Relaxed structures: TiAu9

In TiAu9, one Au atom in 27 (site 2 of 5) was replaced by Pd, Cd or In. All runs used one cell of 30 atoms, in which the atoms and the lattice relaxed.

Pd substituting for Au (site 2 of 5) in TiAu9 (C2/m), 1 in 27, relaxed in r2SCAN:
30
Lattice="4.5865 -6.0757 0.016 -4.5865 -6.0757 -0.016 0.2182 0 -9.2634" pbc="T T T"
Ti 0.212 -8.105 -9.259
Ti 0.212 -4.046 -9.259
Ti -4.357 -6.076 -9.209
Au -2.539 -8.102 -8.39
Au 2.039 -6.076 -8.377
Au -2.539 -4.049 -8.39
Au -0.663 -10.126 -7.452
Au -0.674 -6.076 -7.455
Au -0.663 -2.025 -7.452
Pd -3.51 -6.076 -6.646
Au 1.084 -8.101 -6.533
Au 1.084 -4.05 -6.533
Au -1.719 -8.074 -5.571
Au 2.906 -6.076 -5.554
Au -1.719 -4.077 -5.571
Au 0.124 -10.151 -4.662
Au 0.124 -2 -4.662
Au 0.125 -6.076 -4.627
Au 1.928 -8.108 -3.7
Au -2.665 -6.076 -3.728
Au 1.928 -4.043 -3.7
Au -0.865 -8.108 -2.734
Au 3.72 -6.076 -2.702
Au -0.865 -4.044 -2.734
Au 0.874 -10.132 -1.792
Au 0.876 -6.076 -1.794
Au 0.874 -2.019 -1.792
Au 2.756 -8.1 -0.854
Au -1.83 -6.076 -0.877
Au 2.756 -4.051 -0.854

Pd substituting for Au (site 2 of 5) in TiAu9 (C2/m), 1 in 27, relaxed in PBEsol:
30
Lattice="4.5557 -6.0172 0.0357 -4.5557 -6.0172 -0.0357 0.1765 0 -9.1491" pbc="T T T"
Ti 0.172 -8.027 -9.146
Ti -4.369 -6.017 -9.119
Ti 0.172 -4.007 -9.146
Au -2.567 -8.021 -8.296
Au 1.982 -6.017 -8.264
Au -2.567 -4.013 -8.296
Au -0.703 -10.029 -7.358
Au -0.716 -6.017 -7.362
Au -0.703 -2.005 -7.358
Pd -3.52 -6.017 -6.552
Au 1.046 -8.023 -6.442
Au 1.046 -4.012 -6.442
Au -1.733 -8 -5.515
Au 2.856 -6.017 -5.475
Au -1.733 -4.035 -5.515
Au 0.099 -10.049 -4.601
Au 0.102 -6.017 -4.572
Au 0.099 -1.986 -4.601
Au -2.663 -6.017 -3.691
Au 1.901 -8.029 -3.641
Au 1.901 -4.005 -3.641
Au -0.867 -8.029 -2.712
Au 3.688 -6.017 -2.662
Au -0.867 -4.005 -2.712
Au 0.876 -10.035 -1.775
Au 0.878 -6.017 -1.777
Au 0.876 -2 -1.775
Au -1.813 -6.017 -0.88
Au 2.742 -8.023 -0.834
Au 2.742 -4.011 -0.834

Cd substituting for Au (site 2 of 5) in TiAu9 (C2/m), 1 in 27, relaxed in r2SCAN:
30
Lattice="4.5669 -6.08 0.0011 -4.5669 -6.08 -0.0011 0.2476 0 -9.3851" pbc="T T T"
Ti 0.241 -8.119 -9.381
Ti 0.241 -4.041 -9.381
Au -2.508 -8.079 -8.5
Au 2.055 -6.08 -8.524
Au -2.508 -4.081 -8.5
Au -0.624 -10.176 -7.578
Au -0.631 -6.08 -7.553
Au -0.624 -1.984 -7.578
Au 1.111 -8.119 -6.652
Au 1.111 -4.041 -6.652
Cd -3.42 -6.08 -6.513
Au -1.642 -8.145 -5.628
Au 2.886 -6.08 -5.645
Au -1.642 -4.015 -5.628
Au 0.142 -10.146 -4.67
Au 0.117 -6.08 -4.697
Au 0.142 -2.014 -4.67
Au 1.922 -8.1 -3.771
Au 1.922 -4.06 -3.771
Au -2.617 -6.08 -3.737
Au 3.689 -6.08 -2.758
Au -0.865 -8.106 -2.741
Au -0.865 -4.054 -2.741
Au 0.87 -10.13 -1.825
Au 0.868 -6.08 -1.825
Au 0.87 -2.03 -1.825
Au 2.726 -8.12 -0.887
Au -1.826 -6.08 -0.873
Au 2.726 -4.04 -0.887
Ti 4.535 -6.08 -0.076

Cd substituting for Au (site 2 of 5) in TiAu9 (C2/m), 1 in 27, relaxed in PBEsol:
30
Lattice="4.5301 -6.0468 0.014 -4.5301 -6.0468 -0.014 0.219 0 -9.2418" pbc="T T T"
Ti 0.217 -8.071 -9.239
Ti 0.217 -4.022 -9.239
Au -2.516 -8.041 -8.378
Au 2.016 -6.047 -8.382
Au -2.516 -4.052 -8.378
Au -0.654 -10.107 -7.452
Au -0.654 -1.986 -7.452
Au -0.656 -6.047 -7.432
Au 1.08 -8.071 -6.534
Au 1.08 -4.022 -6.534
Cd -3.425 -6.047 -6.434
Au -1.656 -8.093 -5.553
Au 2.839 -6.047 -5.552
Au -1.656 -4.001 -5.553
Au 0.12 -10.084 -4.602
Au 0.099 -6.047 -4.623
Au 0.12 -2.01 -4.602
Au 1.898 -8.057 -3.699
Au -2.611 -6.047 -3.684
Au 1.898 -4.037 -3.699
Au -0.862 -8.06 -2.71
Au 3.66 -6.047 -2.715
Au -0.862 -4.033 -2.71
Au 0.875 -10.073 -1.806
Au 0.872 -6.047 -1.804
Au 0.875 -2.02 -1.806
Au 2.714 -8.073 -0.868
Au -1.805 -6.047 -0.866
Au 2.714 -4.021 -0.868
Ti 4.505 -6.047 -0.059

In substituting for Au (site 2 of 5) in TiAu9 (C2/m), 1 in 27, relaxed in r2SCAN:
30
Lattice="4.5629 -6.1141 0.0007 -4.5629 -6.1141 -0.0007 0.248 0 -9.3626" pbc="T T T"
Au -2.502 -8.129 -8.483
Au 2.055 -6.114 -8.509
Au -2.502 -4.099 -8.483
Au -0.623 -10.219 -7.56
Au -0.623 -2.009 -7.56
Au -0.638 -6.114 -7.549
Au 1.107 -8.146 -6.638
Au 1.107 -4.082 -6.638
In -3.433 -6.114 -6.48
Au -1.644 -8.192 -5.625
Au 2.881 -6.114 -5.622
Au -1.644 -4.036 -5.625
Au 0.13 -6.114 -4.677
Au 0.139 -10.188 -4.649
Au 0.139 -2.04 -4.649
Au 1.927 -8.144 -3.757
Au 1.927 -4.084 -3.757
Au -2.613 -6.114 -3.733
Au -0.862 -8.155 -2.737
Au 3.69 -6.114 -2.738
Au -0.862 -4.073 -2.737
Au 0.871 -10.186 -1.818
Au 0.864 -6.114 -1.823
Au 0.871 -2.042 -1.818
Au 2.724 -8.165 -0.887
Au -1.828 -6.114 -0.887
Au 2.724 -4.063 -0.887
Ti 4.537 -6.114 -0.066
Ti -0.003 -8.16 -0.003
Ti -0.003 -4.068 -0.003

In substituting for Au (site 2 of 5) in TiAu9 (C2/m), 1 in 27, relaxed in PBEsol:
30
Lattice="4.5278 -6.0752 0.0119 -4.5278 -6.0752 -0.0119 0.2231 0 -9.2275" pbc="T T T"
Au -2.507 -8.083 -8.368
Au 2.021 -6.075 -8.375
Au -2.507 -4.067 -8.368
Au -0.649 -10.145 -7.443
Au -0.656 -6.075 -7.431
Au -0.649 -2.006 -7.443
Au 1.08 -8.097 -6.527
Au 1.08 -4.054 -6.527
In -3.431 -6.075 -6.404
Au -1.653 -8.137 -5.55
Au -1.653 -4.014 -5.55
Au 2.836 -6.075 -5.538
Au 0.119 -10.122 -4.582
Au 0.106 -6.075 -4.611
Au 0.119 -2.029 -4.582
Au 1.901 -8.093 -3.69
Au -2.605 -6.075 -3.678
Au 1.901 -4.057 -3.69
Au -0.859 -8.1 -2.706
Au 3.659 -6.075 -2.703
Au -0.859 -4.05 -2.706
Au 0.875 -10.121 -1.801
Au 0.868 -6.075 -1.804
Au 0.875 -2.03 -1.801
Au 2.713 -8.109 -0.871
Au -1.807 -6.075 -0.874
Au 2.713 -4.041 -0.871
Ti 4.507 -6.075 -0.056
Ti 0 -8.106 -0.004
Ti 0 -4.044 -0.004
